Relaxed crystal structures

Ag2SnSeS2 (Cmc21), relaxed in r2SCAN+rVV10:
{"group": "Cmc2_1", "cell": {"a": 12.276, "b": 7.176, "c": 6.844}, "sites": [["Ag", "8b", 0.174, 0.1447, 0], ["Sn", "4a", 0, 0.3287, 0.4623], ["Se", "4a", 0, 0.3275, 0.8449], ["S", "8b", 0.164, 0.1797, 0.3644]]}

Ag2PbSeS2 (Cmc21), relaxed in r2SCAN+rVV10:
{"group": "Cmc2_1", "cell": {"a": 12.584, "b": 7.197, "c": 6.906}, "sites": [["Ag", "8b", 0.1794, 0.1533, 0], ["Pb", "4a", 0, 0.3225, 0.473], ["Se", "4a", 0, 0.3133, 0.8681], ["S", "8b", 0.1681, 0.1686, 0.364]]}

Ag2SnTeS2 (Cmc21), relaxed in r2SCAN+rVV10:
{"group": "Cmc2_1", "cell": {"a": 12.356, "b": 7.323, "c": 7.093}, "sites": [["Ag", "8b", 0.183, 0.1477, 0], ["Sn", "4a", 0, 0.3115, 0.4403], ["Te", "4a", 0, 0.3205, 0.837], ["S", "8b", 0.1659, 0.167, 0.3527]]}

Ag2SiSeS2 (Cmc21), relaxed in r2SCAN+rVV10:
{"group": "Cmc2_1", "cell": {"a": 11.535, "b": 7.098, "c": 6.491}, "sites": [["Ag", "8b", 0.1592, 0.1301, 0], ["Si", "4a", 0, 0.3384, 0.4552], ["Se", "4a", 0, 0.3578, 0.8208], ["S", "8b", 0.1544, 0.2027, 0.3787]]}

Ag2SiTe3 (Cmc21), relaxed in r2SCAN+rVV10:
{"group": "Cmc2_1", "cell": {"a": 13.087, "b": 7.636, "c": 7.179}, "sites": [["Ag", "8b", 0.1591, 0.1581, 0], ["Si", "4a", 0, 0.3398, 0.4723], ["Te", "4a", 0, 0.3473, 0.8397], ["Te", "8b", 0.1593, 0.186, 0.3816]]}
